Relaxed structures from a DFT study of these cases:
- interstitial Cl in Zr3Al (Pm-3m)
- off-center Cl on Zr's site in Zr3Al (Pm-3m)
- off-center Cl on Al's site in Zr3Al (Pm-3m)

They can include metastable forms and reference structures, such as a clean host or a free molecule. Learned potentials proposed many of the starting structures, and made any amorphous part.

A periodic cell (Al54ClZr162), relaxed in r2SCAN:
217
Lattice="13.1357 0 13.1357 0 13.1357 13.1357 -13.1357 0 13.1357" pbc="T T T"
Zr 2.189 2.189 4.601
Zr -4.388 2.189 6.576
Zr -0.031 2.189 6.607
Zr 4.41 2.189 6.607
Zr 2.189 4.41 6.607
Zr -6.559 2.189 8.747
Zr 2.189 2.189 8.74
Zr -2.198 2.189 8.767
Zr 6.576 2.189 8.767
Al -0.005 4.384 8.768
Al 4.384 4.384 8.768
Zr 2.189 6.576 8.767
Zr 2.189 0.001 10.946
Zr -4.369 2.189 10.938
Zr 0.001 2.189 10.946
Zr 4.377 2.189 10.946
Zr 8.747 2.189 10.938
Zr -2.188 4.38 10.948
Zr 2.189 4.377 10.946
Zr 6.566 4.38 10.948
Zr -0.002 6.566 10.948
Zr 4.38 6.566 10.948
Zr 2.189 8.747 10.938
Al 0.001 0.001 13.137
Al 4.378 0.001 13.137
Zr -6.529 2.189 13.105
Zr -2.189 2.189 13.137
Zr 2.189 2.189 13.136
Zr 6.568 2.189 13.137
Zr 10.907 2.189 13.105
Al -4.368 4.384 13.13
Al 0.001 4.378 13.137
Al 4.378 4.378 13.137
Al 8.746 4.384 13.13
Zr -2.188 6.566 13.134
Zr 2.189 6.568 13.137
Zr 6.566 6.566 13.134
Al -0.005 8.746 13.13
Al 4.384 8.746 13.13
Zr 2.189 10.907 13.105
Zr -2.189 0.001 15.325
Zr 2.189 0.001 15.325
Zr 6.568 0.001 15.325
Cl -10.946 2.189 15.325
Zr -8.534 2.189 15.325
Zr -4.396 2.189 15.325
Zr 0.001 2.189 15.325
Zr 4.378 2.189 15.325
Zr 8.774 2.189 15.325
Zr 12.913 2.189 15.325
Zr -6.529 4.41 15.325
Zr -2.189 4.377 15.325
Zr 2.189 4.378 15.325
Zr 6.568 4.377 15.325
Zr 10.907 4.41 15.325
Zr -4.369 6.576 15.325
Zr 0.001 6.568 15.325
Zr 4.377 6.568 15.325
Zr 8.747 6.576 15.325
Zr -2.198 8.747 15.325
Zr 6.576 8.747 15.325
Zr -6.559 8.767 15.325
Zr 2.189 8.774 15.325
Zr -4.388 10.938 15.325
Zr -0.031 10.907 15.325
Zr 4.41 10.907 15.325
Zr 2.189 12.913 15.325
Al 0.001 0.001 17.513
Al 4.378 0.001 17.513
Zr -6.529 2.189 17.545
Zr -2.189 2.189 17.513
Zr 2.189 2.189 17.514
Zr 6.568 2.189 17.513
Zr 10.907 2.189 17.545
Al -8.74 4.396 17.532
Al -4.368 4.384 17.52
Al 0.001 4.378 17.513
Al 4.378 4.378 17.513
Al 8.746 4.384 17.52
Al 13.118 4.396 17.532
Zr -6.554 6.582 17.529
Zr -2.188 6.566 17.516
Zr 2.189 6.568 17.513
Zr 6.566 6.566 17.516
Zr 10.933 6.582 17.529
Al -0.005 8.746 17.52
Al 4.384 8.746 17.52
Al -8.752 8.768 17.52
Al -4.379 8.757 17.519
Al 8.757 8.757 17.519
Zr -6.569 10.948 17.516
Zr -2.203 10.933 17.529
Zr 2.189 10.907 17.545
Zr 6.582 10.933 17.529
Al -4.389 13.13 17.52
Al -0.018 13.118 17.532
Al 4.396 13.118 17.532
Zr 2.189 0.001 19.704
Zr -4.369 2.189 19.712
Zr 0.001 2.189 19.704
Zr 4.377 2.189 19.704
Zr -6.554 4.393 19.717
Zr -2.188 4.38 19.702
Zr 2.189 4.377 19.704
Zr 6.566 4.38 19.702
Zr 10.933 4.393 19.717
Zr -8.743 6.582 19.717
Zr -4.375 6.571 19.707
Zr -0.002 6.566 19.702
Zr 4.38 6.566 19.702
Zr 8.754 6.571 19.707
Zr 13.121 6.582 19.717
Zr 2.189 8.747 19.712
Zr -10.946 8.767 19.712
Zr -6.564 8.761 19.707
Zr -2.193 8.754 19.707
Zr 6.571 8.754 19.707
Zr 10.943 8.761 19.707
Zr -8.755 10.948 19.702
Zr -4.382 10.943 19.707
Zr -0.014 10.933 19.717
Zr 4.393 10.933 19.717
Zr 8.761 10.943 19.707
Zr -6.569 13.134 19.702
Zr -2.203 13.121 19.717
Zr 2.189 13.105 19.743
Zr 6.582 13.121 19.717
Zr -2.198 2.189 21.883
Zr 2.189 2.189 21.91
Al -4.379 4.384 21.893
Al -0.005 4.384 21.882
Al 4.384 4.384 21.882
Al 8.757 4.384 21.893
Zr -6.564 6.571 21.896
Zr -2.193 6.571 21.89
Zr 2.189 6.576 21.883
Zr 6.571 6.571 21.89
Zr 10.943 6.571 21.896
Al -8.752 8.757 21.893
Al -4.379 8.757 21.893
Al -0.005 8.757 21.893
Al 4.384 8.757 21.893
Al 8.757 8.757 21.893
Al 13.131 8.757 21.893
Zr -10.946 10.938 21.883
Zr -6.564 10.943 21.89
Zr -2.193 10.943 21.896
Zr 2.189 10.938 21.903
Zr 6.571 10.943 21.896
Zr 10.943 10.943 21.89
Al -8.752 13.13 21.882
Al -4.379 13.131 21.893
Al -0.005 13.13 21.904
Al 4.384 13.13 21.904
Al 8.757 13.131 21.893
Zr -0.031 2.189 24.043
Zr 4.41 2.189 24.043
Zr 2.189 4.41 24.043
Zr -2.203 4.393 24.068
Zr 6.582 4.393 24.068
Zr -4.382 6.571 24.079
Zr -0.014 6.582 24.068
Zr 4.393 6.582 24.068
Zr 8.761 6.571 24.079
Zr -6.564 8.754 24.079
Zr -2.193 8.761 24.079
Zr 2.189 8.767 24.074
Zr 6.571 8.761 24.079
Zr 10.943 8.754 24.079
Zr -8.743 10.933 24.068
Zr -4.375 10.943 24.079
Zr -0.002 10.948 24.084
Zr 4.38 10.948 24.084
Zr 8.754 10.943 24.079
Zr 13.121 10.933 24.068
Zr -6.554 13.121 24.068
Zr -2.188 13.134 24.084
Zr 6.566 13.134 24.084
Zr 10.933 13.121 24.068
Zr 2.189 2.189 26.049
Zr 2.189 6.607 26.24
Al -0.018 4.396 26.254
Al 4.396 4.396 26.254
Zr -2.203 6.582 26.257
Zr 6.582 6.582 26.257
Al -4.379 8.757 26.266
Al -0.005 8.768 26.266
Al 4.384 8.768 26.266
Al 8.757 8.757 26.266
Zr -6.554 10.933 26.257
Zr -2.188 10.948 26.27
Zr 2.189 10.946 26.273
Zr 6.566 10.948 26.27
Zr 10.933 10.933 26.257
Al -8.74 13.118 26.254
Al -4.368 13.13 26.266
Al 8.746 13.13 26.266
Al 13.118 13.118 26.254
Zr 2.189 4.601 28.461
Zr -0.031 6.607 28.461
Zr 4.41 6.607 28.461
Zr 2.189 8.74 28.461
Zr -2.198 8.767 28.461
Zr -4.369 10.938 28.461
Zr 0.001 10.946 28.461
Zr 4.377 10.946 28.461
Zr -6.529 13.105 28.461
Zr 10.907 13.105 28.461
Zr 2.189 10.946 30.649
Zr 2.189 6.607 30.681
Al -0.005 8.768 30.655
Zr -2.188 10.948 30.652
Al -4.368 13.13 30.655
Zr -0.002 10.948 32.838
Zr -2.188 13.134 32.838
Al -0.005 13.13 35.018
Zr 2.189 13.105 37.179

A periodic cell (Al54ClZr161), relaxed in r2SCAN:
216
Lattice="13.1357 0 13.1357 0 13.1357 13.1357 -13.1357 0 13.1357" pbc="T T T"
Zr -2.135 0.002 2.189
Al -4.335 0.01 4.369
Al 4.331 0.01 4.369
Zr -2.135 2.189 4.376
Zr 2.14 2.189 4.382
Zr -6.559 0.001 6.561
Zr -2.181 0.007 6.581
Zr -4.356 2.189 6.559
Zr 0.012 2.189 6.63
Zr 4.346 2.189 6.564
Zr -2.181 4.371 6.581
Zr 2.175 4.39 6.591
Al -8.756 0.001 8.755
Al -4.38 0.002 8.758
Al 4.38 0.001 8.76
Al 8.756 0.002 8.757
Zr -6.566 2.189 8.757
Zr -2.193 2.189 8.776
Zr 2.192 2.189 8.78
Zr 6.569 2.189 8.757
Al -4.38 4.377 8.758
Al -0.002 4.386 8.773
Al 4.38 4.377 8.76
Zr -2.201 6.567 8.767
Al -0.002 8.757 8.757
Zr 0.005 6.569 10.946
Zr -2.201 8.747 10.948
Zr -6.574 0.007 10.951
Zr 2.192 0.002 10.955
Zr 6.577 0.001 10.953
Zr -4.379 2.189 10.951
Zr -0.006 2.189 10.96
Zr 4.392 2.189 10.952
Zr -6.574 4.371 10.951
Zr -2.192 4.383 10.955
Zr 2.192 4.377 10.955
Zr 6.577 4.377 10.953
Zr 4.381 6.563 10.952
Al -8.805 0.01 13.146
Al -4.389 0.002 13.138
Al -0.001 0.002 13.138
Al 4.39 0.003 13.139
Al 8.801 0.01 13.146
Zr -6.58 2.189 13.13
Zr -2.194 2.189 13.143
Zr 2.195 2.189 13.137
Zr 6.588 2.189 13.14
Al -4.389 4.376 13.138
Al -0.001 4.376 13.138
Al 4.39 4.375 13.139
Zr -6.574 6.563 13.143
Zr -2.192 6.56 13.132
Zr 2.192 6.56 13.137
Zr 6.577 6.561 13.137
Al -0.002 8.742 13.128
Al -4.38 8.757 13.138
Al 4.38 8.755 13.137
Zr -2.181 10.934 13.143
Zr 2.175 10.923 13.125
Zr -2.194 0.007 15.325
Zr 2.195 0.001 15.325
Zr 6.588 0.005 15.325
Cl -12.452 2.189 15.325
Zr -8.744 2.189 15.325
Zr -4.403 2.189 15.325
Zr 0.005 2.189 15.325
Zr 4.389 2.189 15.325
Zr 8.799 2.189 15.325
Zr -6.58 4.384 15.325
Zr -2.194 4.372 15.325
Zr 2.195 4.377 15.325
Zr 6.588 4.374 15.325
Zr -4.379 6.563 15.325
Zr -0.006 6.554 15.325
Zr 4.392 6.562 15.325
Zr -2.193 8.738 15.325
Zr 2.192 8.734 15.325
Zr -6.566 8.757 15.325
Zr 6.569 8.757 15.325
Zr 0.012 10.885 15.325
Zr -4.356 10.955 15.325
Zr 4.346 10.95 15.325
Zr 2.14 13.133 15.325
Al -4.389 0.002 17.512
Al -0.001 0.002 17.512
Al 4.39 0.003 17.511
Zr -6.58 2.189 17.52
Zr -2.194 2.189 17.508
Zr 2.195 2.189 17.513
Zr 6.588 2.189 17.51
Al -8.805 4.369 17.504
Al -4.389 4.376 17.512
Al -0.001 4.376 17.512
Al 4.39 4.375 17.511
Al 8.801 4.369 17.504
Zr -6.574 6.563 17.507
Zr -2.192 6.56 17.518
Zr 2.192 6.56 17.513
Zr 6.577 6.561 17.513
Al -0.002 8.742 17.522
Al -8.756 8.76 17.513
Al -4.38 8.757 17.512
Al 4.38 8.755 17.513
Al 8.756 8.758 17.512
Zr -2.181 10.934 17.507
Zr 2.175 10.923 17.525
Zr -6.559 10.953 17.513
Al 13.131 4.468 17.603
Al -0.005 13.047 17.603
Zr -6.574 0.007 19.699
Zr 2.192 0.002 19.695
Zr -4.379 2.189 19.699
Zr -0.006 2.189 19.69
Zr 4.392 2.189 19.698
Zr -6.574 4.371 19.699
Zr -2.192 4.383 19.695
Zr 2.192 4.377 19.695
Zr 6.577 4.377 19.697
Zr -8.749 6.567 19.703
Zr -4.394 6.564 19.7
Zr 0.005 6.569 19.704
Zr 4.381 6.563 19.698
Zr 8.766 6.564 19.7
Zr 13.122 6.608 19.744
Zr -2.201 8.747 19.703
Zr -10.938 8.761 19.704
Zr -6.567 8.762 19.701
Zr 2.198 8.753 19.704
Zr 6.569 8.753 19.701
Zr 10.935 8.767 19.703
Zr -0.014 10.906 19.744
Zr 4.387 10.947 19.703
Zr -4.369 10.95 19.7
Zr 8.742 10.95 19.7
Zr 2.175 13.125 19.727
Zr -2.193 2.189 21.874
Zr 2.192 2.189 21.87
Al -4.38 4.377 21.892
Al -0.002 4.386 21.877
Al 4.38 4.377 21.89
Zr -10.938 6.568 21.897
Zr -6.567 6.565 21.897
Zr -2.201 6.567 21.883
Zr 2.198 6.568 21.889
Zr 6.569 6.565 21.888
Al -8.75 8.757 21.893
Al -4.386 8.757 21.893
Al -0.002 8.757 21.893
Al 4.386 8.757 21.893
Al 8.75 8.757 21.893
Zr -10.938 10.946 21.889
Zr -6.567 10.949 21.888
Zr -2.201 10.948 21.903
Zr 2.198 10.946 21.897
Zr 6.569 10.949 21.897
Zr 10.935 10.948 21.883
Al -0.002 13.128 21.908
Zr 0.012 2.189 24.021
Zr -0.014 6.608 24.042
Zr 13.122 10.906 24.042
Zr -2.181 0.007 24.069
Zr -4.356 2.189 24.091
Zr 4.346 2.189 24.086
Zr -2.181 4.371 24.069
Zr 2.175 4.39 24.059
Zr -4.369 6.564 24.086
Zr 4.387 6.567 24.083
Zr 8.742 6.564 24.086
Zr -10.938 8.753 24.082
Zr -6.567 8.753 24.085
Zr -2.201 8.767 24.083
Zr 2.198 8.761 24.082
Zr 6.569 8.762 24.085
Zr -8.749 10.947 24.083
Zr 0.005 10.946 24.081
Zr -4.394 10.95 24.086
Zr 4.381 10.952 24.087
Zr 8.766 10.95 24.086
Zr -2.192 13.132 24.09
Al -0.005 4.468 26.182
Al 13.131 13.047 26.182
Zr -2.135 2.189 26.274
Zr 2.14 2.189 26.268
Al -4.335 4.369 26.281
Al 4.331 4.369 26.281
Zr -2.181 6.581 26.279
Zr 2.175 6.591 26.26
Al -4.38 8.758 26.273
Al -0.002 8.773 26.264
Al 4.38 8.76 26.273
Zr -6.574 10.951 26.279
Zr -2.192 10.955 26.267
Zr 2.192 10.955 26.273
Zr 6.577 10.953 26.273
Zr -2.135 4.376 28.461
Zr 2.14 4.382 28.461
Zr -4.356 6.559 28.461
Zr 0.012 6.63 28.461
Zr 4.346 6.564 28.461
Zr -2.193 8.776 28.461
Zr 2.192 8.78 28.461
Zr -4.379 10.951 28.461
Zr -0.006 10.96 28.461
Zr 4.392 10.952 28.461
Zr -6.58 13.13 28.461
Zr -2.181 6.581 30.643
Zr -6.574 10.951 30.643
Zr 2.192 10.955 30.648
Zr 2.175 6.591 30.661
Al -0.002 8.773 30.658
Zr -2.192 10.955 30.654
Zr 0.005 10.946 32.84
Zr 4.381 10.952 32.834
Zr -2.192 13.132 32.831
Al -0.002 13.128 35.013
Zr 2.175 13.125 37.195

A periodic cell (Al53ClZr162), relaxed in r2SCAN:
216
Lattice="13.1357 0 13.1357 0 13.1357 13.1357 -13.1357 0 13.1357" pbc="T T T"
Zr 0 2.224 2.336
Zr -2.201 2.19 4.4
Zr 2.201 2.19 4.4
Al 0 4.386 4.387
Zr -4.38 2.191 6.574
Zr 0 2.183 6.572
Zr 4.38 2.191 6.574
Zr -2.191 4.382 6.579
Zr 2.191 4.382 6.579
Zr 0 6.567 6.568
Al -4.378 -0.001 8.758
Al 0 0.001 8.756
Al 4.378 -0.001 8.758
Zr -6.562 2.191 8.756
Zr -2.188 2.19 8.758
Zr 2.188 2.19 8.758
Zr 6.562 2.191 8.756
Al -4.377 4.38 8.759
Al 0 4.378 8.757
Al 4.377 4.38 8.759
Zr -2.187 6.567 8.758
Zr 2.187 6.567 8.758
Zr -2.189 0.001 10.947
Zr 2.189 0.001 10.947
Zr -8.736 2.19 10.935
Zr -4.378 2.19 10.948
Zr 0 2.19 10.949
Zr 4.378 2.19 10.948
Zr 8.736 2.19 10.935
Zr -6.557 4.382 10.945
Zr -2.188 4.379 10.948
Zr 2.188 4.379 10.948
Zr 6.557 4.382 10.945
Zr -4.378 6.567 10.949
Zr 4.378 6.567 10.949
Zr 0 6.565 10.951
Al -4.379 0.001 13.136
Al 0 0.001 13.136
Al 4.379 0.001 13.136
Zr -10.8 2.224 13.136
Zr -6.564 2.183 13.136
Zr -2.187 2.19 13.136
Zr 2.187 2.19 13.136
Zr 6.564 2.183 13.136
Zr 10.8 2.224 13.136
Al -8.748 4.386 13.136
Al -4.378 4.378 13.136
Al 0 4.383 13.136
Al 4.378 4.378 13.136
Al 8.748 4.386 13.136
Zr -6.567 6.567 13.136
Zr -2.185 6.565 13.136
Zr 2.185 6.565 13.136
Zr 6.567 6.567 13.136
Al 0 8.785 13.136
Zr -2.189 0.001 15.325
Zr 2.189 0.001 15.325
Zr -8.736 2.19 15.337
Zr -4.378 2.19 15.324
Zr 0 2.19 15.322
Zr 4.378 2.19 15.324
Zr 8.736 2.19 15.337
Zr -6.557 4.382 15.327
Zr -2.188 4.379 15.323
Zr 2.188 4.379 15.323
Zr 6.557 4.382 15.327
Zr -8.758 6.57 15.329
Zr -4.378 6.567 15.323
Zr 0 6.565 15.32
Zr 4.378 6.567 15.323
Zr 8.758 6.57 15.329
Zr -6.574 8.752 15.326
Zr -2.195 8.757 15.33
Zr 2.195 8.757 15.33
Zr 6.574 8.752 15.326
Zr -4.392 10.944 15.338
Zr 4.392 10.944 15.338
Zr 0 10.902 15.372
Zr -2.265 13.114 15.401
Zr 2.265 13.114 15.401
Al -4.378 -0.001 17.514
Al 0 0.001 17.515
Al 4.378 -0.001 17.514
Zr -6.562 2.191 17.516
Zr -2.188 2.19 17.513
Zr 2.188 2.19 17.513
Zr 6.562 2.191 17.516
Al -8.758 4.378 17.514
Al -4.377 4.38 17.513
Al 0 4.378 17.514
Al 4.377 4.38 17.513
Al 8.758 4.378 17.514
Zr -10.943 6.57 17.513
Zr -6.569 6.567 17.515
Zr -2.187 6.567 17.513
Zr 2.187 6.567 17.513
Zr 6.569 6.567 17.515
Zr 10.943 6.57 17.513
Al -8.757 8.755 17.514
Al -4.38 8.754 17.516
Al 0 8.76 17.514
Al 4.38 8.754 17.516
Al 8.757 8.755 17.514
Zr -6.574 10.941 17.517
Zr -2.202 10.944 17.528
Zr 2.202 10.944 17.528
Zr 6.574 10.941 17.517
Al -4.385 13.128 17.52
Al 0 13.122 17.491
Al 4.385 13.128 17.52
Zr -4.38 2.191 19.697
Zr 0 2.183 19.7
Zr 4.38 2.191 19.697
Zr -6.568 4.377 19.704
Zr -2.191 4.382 19.692
Zr 2.191 4.382 19.692
Zr 6.568 4.377 19.704
Zr -8.757 6.567 19.702
Zr -4.379 6.567 19.705
Zr 0 6.567 19.703
Zr 4.379 6.567 19.705
Zr 8.757 6.567 19.702
Zr -10.945 8.752 19.697
Zr -6.568 8.753 19.704
Zr -2.19 8.752 19.71
Zr 2.19 8.752 19.71
Zr 6.568 8.753 19.704
Zr 10.945 8.752 19.697
Zr -8.755 10.941 19.697
Zr -4.381 10.941 19.71
Zr 4.381 10.941 19.71
Zr 8.755 10.941 19.697
Zr 0 10.95 19.721
Zr -6.568 13.132 19.704
Zr -2.186 13.131 19.72
Zr 2.186 13.131 19.72
Zr 6.568 13.132 19.704
Zr -2.201 2.19 21.872
Zr 2.201 2.19 21.872
Al -4.378 4.378 21.893
Al 0 4.386 21.884
Al 4.378 4.378 21.893
Zr -6.566 6.567 21.893
Zr -2.193 6.57 21.894
Zr 2.193 6.57 21.894
Zr 6.566 6.567 21.893
Al -8.756 8.754 21.892
Al -4.379 8.755 21.893
Al 0 8.759 21.892
Al 4.379 8.755 21.893
Al 8.756 8.754 21.892
Zr -10.933 10.944 21.879
Zr -6.561 10.941 21.891
Zr -2.187 10.947 21.894
Zr 2.187 10.947 21.894
Zr 6.561 10.941 21.891
Zr 10.933 10.944 21.879
Al -8.751 13.128 21.887
Al 8.751 13.128 21.887
Zr 0 2.224 23.936
Zr -10.87 13.114 24.006
Zr 10.87 13.114 24.006
Zr -2.178 4.364 24.094
Zr 2.178 4.364 24.094
Zr -4.377 6.57 24.078
Zr 0 6.591 24.082
Zr 4.377 6.57 24.078
Zr -10.941 8.757 24.077
Zr -6.561 8.752 24.081
Zr -2.188 8.761 24.083
Zr 2.188 8.761 24.083
Zr 6.561 8.752 24.081
Zr 10.941 8.757 24.077
Zr -8.743 10.944 24.069
Zr -4.377 10.947 24.084
Zr 0 10.949 24.083
Zr 4.377 10.947 24.084
Zr 8.743 10.944 24.069
Zr -6.551 13.131 24.086
Zr 6.551 13.131 24.086
Cl 0 1.063 26.271
Al 0 4.436 26.271
Zr -2.19 6.591 26.271
Zr 2.19 6.591 26.271
Al -8.757 8.76 26.271
Al -4.379 8.759 26.271
Al 0 8.761 26.271
Al 4.379 8.759 26.271
Al 8.757 8.76 26.271
Zr -10.899 10.902 26.271
Zr -2.189 10.949 26.271
Zr 2.189 10.949 26.271
Zr 10.899 10.902 26.271
Zr -6.551 10.95 26.271
Zr 6.551 10.95 26.271
Al -8.781 13.122 26.271
Al 8.781 13.122 26.271
Zr -2.178 4.364 28.449
Zr 2.178 4.364 28.449
Zr 0 6.591 28.461
Zr -2.188 8.761 28.46
Zr 2.188 8.761 28.46
Zr -4.377 10.947 28.459
Zr 0 10.949 28.46
Zr 4.377 10.947 28.459
Zr -6.551 13.131 28.457
Zr 6.551 13.131 28.457
Zr -2.187 10.947 30.649
Zr 2.187 10.947 30.649
Al 0 8.759 30.651
Zr 0 10.95 32.822
Zr -2.186 13.131 32.823
Zr 2.186 13.131 32.823
Al 0 8.76 35.029
Al 0 13.122 35.052
Zr 0 10.902 37.171
